Relaxed structures from a DFT study of the aqueous equilibrium [Ti(OH)4(H2O)2] + C2H6O2 ⇌ [Ti(C2H5O2)(OH)3] + 3 H2O; ligand, in any protonation state: ethylene glycol

They can include metastable forms and fragments. Learned potentials proposed many of the starting structures.

A dissolved species (2 C, 12 H, 7 O and 1 Ti atoms, singlet), relaxed in B3LYP-D4 in a continuum of water:
22
pbc="F F F"
Ti 0.814 0.642 1.186
O -1.207 -1.241 -1.316
C -1.574 0.047 -1.842
C -0.421 1.016 -1.654
O -0.09 1.221 -0.305
H -2.474 0.413 -1.319
H -1.797 -0.037 -2.918
H -0.72 1.979 -2.106
H 0.462 0.649 -2.208
O 1.399 -1.124 -0.364
O 0.036 1.824 2.392
O -1.066 -0.779 1.368
O 2.46 1.458 0.836
O 1.546 -0.58 2.413
H -1.811 -1.92 -1.653
H -1.247 -1.104 0.455
H 1.467 -1.543 2.37
H 2.476 2.174 0.182
H 1.743 -1.914 0.078
H 0.576 -1.409 -0.815
H -0.888 -1.57 1.9
H 0.316 1.798 3.321

A dissolved species (2 C, 8 H, 5 O and 1 Ti atoms, singlet), relaxed in B3LYP-D4 in a continuum of water:
16
pbc="F F F"
Ti 0.474 -0.953 0.842
O -0.362 0.665 1.11
C -0.594 1.675 0.141
C -0.828 1.001 -1.197
O 0.207 0.004 -1.279
H -1.47 2.281 0.425
H 0.287 2.34 0.09
H -1.813 0.508 -1.224
H -0.747 1.713 -2.033
O -0.474 -2.362 0.129
O 0.621 -1.536 2.572
O 2.26 -0.886 0.362
H 2.479 -0.53 -0.514
H 0.045 -0.599 -2.022
H 0.834 -0.97 3.33
H -0.921 -2.351 -0.731

A dissolved species (2 C, 10 H, 6 O and 1 Ti atoms, singlet), relaxed in B3LYP-D4 in a continuum of water:
19
pbc="F F F"
Ti 0.761 0.882 0.226
O -0.508 0.093 1.356
C -0.882 -1.268 1.424
C -0.812 -1.853 0.022
O 0.413 -1.332 -0.522
H -1.902 -1.375 1.831
H -0.187 -1.808 2.095
H -1.66 -1.513 -0.594
H -0.791 -2.954 0.04
O 1.584 0.851 -1.476
O 0.576 2.685 0.579
O 2.24 0.522 1.274
O -1.235 1.281 -1.178
H 2.078 1.655 -1.703
H 3.124 0.65 0.896
H -2.008 0.785 -0.862
H -1.091 0.969 -2.085
H 0.446 -1.452 -1.483
H -0.145 3.183 0.162

A dissolved species (2 C, 8 H, 5 O and 1 Ti atoms, singlet), relaxed in B3LYP-D4 in a continuum of water:
16
pbc="F F F"
Ti 0.458 0.116 -0.793
O -0.147 -0.8 0.726
C -1.122 -0.168 1.55
C -0.905 1.341 1.372
O -0.477 1.508 0.026
H -1.004 -0.482 2.601
H -2.133 -0.459 1.212
H -1.828 1.916 1.563
H -0.119 1.708 2.057
O 2.149 0.822 -0.978
O -0.371 0.052 -2.432
O 1.397 -1.885 -1.108
H -1.326 -0.073 -2.553
H 1.898 -1.983 -1.934
H 0.792 -2.644 -1.073
H 2.739 1.03 -0.236

A dissolved species with 12 outer waters (2 C, 32 H, 17 O and 1 Ti atoms, singlet), relaxed in B3LYP-D4 in a continuum of water:
52
pbc="F F F"
Ti 0.281 1.818 0.763
O -1.367 2.658 1.09
C -2.139 3.326 0.102
C -1.939 2.608 -1.219
O -0.52 2.425 -1.325
H -3.204 3.321 0.387
H -1.807 4.376 0.022
H -2.437 1.624 -1.207
H -2.32 3.199 -2.067
O 0.144 0.096 0.025
O 0.711 1.393 2.459
O 1.797 2.693 0.245
H 1.976 2.989 -0.687
H -0.302 1.729 -1.99
H 0.184 0.876 3.132
H 0.227 0.06 -0.962
O -0.808 -0.062 4.131
H -1.628 0.204 3.65
H -0.6 -0.95 3.762
O 3.1 0.587 -2.54
H 3.801 0.214 -3.095
H 3.379 0.443 -1.598
O 2.469 3.27 -2.326
H 1.67 3.435 -2.851
H 2.725 2.342 -2.539
O 1.884 -1.602 1.128
H 1.228 -1.014 0.664
H 2.027 -2.346 0.524
O -2.864 0.698 2.423
H -2.689 -0.067 1.836
H -2.382 1.437 1.984
O -0.28 -2.447 2.716
H -0.994 -2.24 2.082
H 0.54 -2.188 2.233
O 0.376 0.259 -2.693
H 0.071 -0.646 -2.955
H 1.359 0.268 -2.758
O -0.45 -2.28 -3.23
H -1.324 -2.328 -3.647
H -0.556 -2.735 -2.357
O -0.174 -5.229 2.449
H 0.031 -5.351 1.51
H -0.211 -4.25 2.561
O -1.998 -1.391 0.625
H -1.263 -0.78 0.345
H -2.694 -1.296 -0.043
O 3.659 0.474 0.126
H 3.107 1.266 0.299
H 3.159 -0.265 0.534
O -0.638 -3.477 -0.756
H -1.166 -4.29 -0.769
H -1.149 -2.852 -0.196

A dissolved species with 12 outer waters (2 C, 32 H, 17 O and 1 Ti atoms, singlet), relaxed in B3LYP-D4 in a continuum of water:
52
pbc="F F F"
Ti -0.026 -1.506 -0.74
O -1.466 -0.383 -1.103
C -1.771 0.182 -2.372
C -1.304 -0.796 -3.438
O -0.007 -1.271 -3.049
H -2.856 0.364 -2.451
H -1.247 1.149 -2.474
H -1.965 -1.674 -3.473
H -1.265 -0.333 -4.435
O -0.244 -3.299 -1.198
O -0.19 -1.665 1.065
O 1.63 -0.719 -0.855
H 1.966 -0.354 -1.71
H 0.693 -0.607 -3.298
H 0.291 -1.188 1.793
H -0.172 -3.538 -2.135
O -2.715 -2.162 1.952
H -2.726 -2.509 2.857
H -1.759 -2.032 1.727
O 4.046 0.478 -5.109
H 4.033 1.245 -5.705
H 4.913 0.524 -4.676
O 0.183 0.209 5.589
H -0.369 0.995 5.351
H -0.442 -0.443 5.941
O 1.031 -0.334 3.036
H 1.843 0.204 2.881
H 0.78 -0.223 3.985
O -2.922 0.506 1.01
H -2.445 0.215 0.194
H -3.037 -0.334 1.501
O -1.173 2.432 4.686
H -2.128 2.434 4.853
H -1.08 2.244 3.719
O 1.381 1.882 0.202
H 1.44 0.951 -0.112
H 0.573 1.902 0.769
O 3.089 1.367 2.342
H 2.591 1.642 1.536
H 3.896 0.947 2.008
O 1.15 2.892 -2.343
H 1.163 2.619 -1.391
H 0.212 3.004 -2.558
O 1.979 0.458 -3.294
H 1.722 1.383 -3.056
H 2.72 0.504 -3.943
O -0.681 1.678 2.08
H -1.509 1.273 1.716
H -0.149 0.915 2.406
O -2.838 -3.997 -0.237
H -2.896 -3.418 0.552
H -1.946 -3.809 -0.598

A dissolved species with 12 outer waters (2 C, 36 H, 19 O and 1 Ti atoms, singlet), relaxed in B3LYP-D4 in a continuum of water:
58
pbc="F F F"
Ti 1.049 0.963 0.463
O -0.651 -0.811 -2.348
C -1.129 0.481 -2.747
C -0.144 1.563 -2.346
O 0.036 1.645 -0.949
H -2.106 0.669 -2.275
H -1.26 0.513 -3.843
H -0.542 2.526 -2.714
H 0.824 1.397 -2.845
O 1.98 -0.387 -1.486
O 0.236 1.814 1.857
O -0.46 -0.7 0.315
O 2.584 1.945 0.254
O 2.009 -0.401 1.502
H -1.38 -1.468 -2.51
H -0.592 -0.86 -0.659
H 1.484 -1.139 1.859
H 3.021 2.011 -0.625
H 2.564 -1.093 -1.132
H 1.22 -0.815 -1.928
H -0.187 -1.56 0.73
H 0.697 1.945 2.732
O 0.4 -2.805 1.712
H 1.02 -3.448 1.281
H -0.238 -3.33 2.217
O -4.403 -0.744 -1.07
H -3.959 -0.72 -0.192
H -4.408 0.199 -1.361
O 3.602 -1.96 0.069
H 3.131 -1.341 0.7
H 4.549 -1.773 0.149
O 1.546 2.199 4.185
H 2.327 1.606 4.033
H 1.076 1.814 4.94
O 2.303 -4.317 0.503
H 2.87 -3.534 0.293
H 2.034 -4.673 -0.358
O -3.011 -0.544 1.334
H -2.085 -0.612 0.991
H -3.109 -1.282 1.955
O -2.85 -2.321 -2.646
H -3.446 -1.77 -2.07
H -2.822 -3.193 -2.223
O 3.589 0.578 3.419
H 3.826 -0.147 4.017
H 3.034 0.158 2.702
O -4.392 1.962 -1.708
H -3.621 2.337 -1.206
H -4.199 2.148 -2.639
O -2.463 2.004 2.361
H -1.483 1.94 2.261
H -2.773 1.106 2.114
O -2.322 2.978 -0.249
H -2.493 2.725 0.688
H -1.479 2.515 -0.457
O 3.53 1.707 -2.366
H 3.013 0.877 -2.243
H 4.453 1.421 -2.443

A dissolved species with 12 outer waters (2 C, 36 H, 19 O and 1 Ti atoms, singlet), relaxed in B3LYP-D4 in a continuum of water:
58
pbc="F F F"
Ti 0.47 1.069 0.314
O -0.88 -1.315 -2.469
C -1.15 -0.083 -3.15
C -0.271 1.053 -2.642
O -0.494 1.342 -1.278
H -2.213 0.173 -3.022
H -0.955 -0.219 -4.227
H -0.498 1.951 -3.246
H 0.792 0.805 -2.807
O 0.883 -0.85 -0.548
O -0.031 2.68 1.165
O -1.466 0.169 1.004
O 2.123 1.672 -0.293
O 1.116 0.208 1.925
H -1.678 -1.588 -1.936
H -2.117 0.045 0.297
H 0.641 -0.576 2.258
H 2.229 2.646 -0.336
H 0.953 -1.676 -0.011
H 0.261 -1.078 -1.291
H -1.352 -0.712 1.446
H 0.251 2.738 2.106
O 1.083 2.238 3.723
H 0.43 2.058 4.416
H 1.149 1.394 3.206
O 0.436 -3.822 -2.215
H -0.171 -4.529 -2.481
H -0.01 -2.991 -2.48
O -3.063 2.267 -1.082
H -3.012 2.855 -0.293
H -2.141 1.918 -1.158
O 1.728 4.482 -0.011
H 0.982 4.007 0.424
H 1.342 4.866 -0.812
O 3.661 -0.853 1.767
H 3.996 -0.517 0.904
H 2.755 -0.461 1.838
O 4.353 0.228 -0.714
H 4.172 -0.403 -1.426
H 3.529 0.779 -0.645
O -0.709 -2.061 2.25
H -0.218 -2.668 1.643
H -1.194 -2.619 2.876
O -2.5 3.828 1.147
H -1.598 3.418 1.184
H -2.942 3.531 1.956
O 3.445 -3.516 1.31
H 3.543 -2.549 1.526
H 3.585 -3.981 2.149
O -4.547 0.065 -0.6
H -4.856 0.118 0.317
H -4.026 0.901 -0.749
O -2.981 -2.109 -1.035
H -2.652 -2.391 -0.167
H -3.573 -1.334 -0.847
O 0.857 -3.377 0.497
H 0.732 -3.679 -0.433
H 1.799 -3.545 0.754
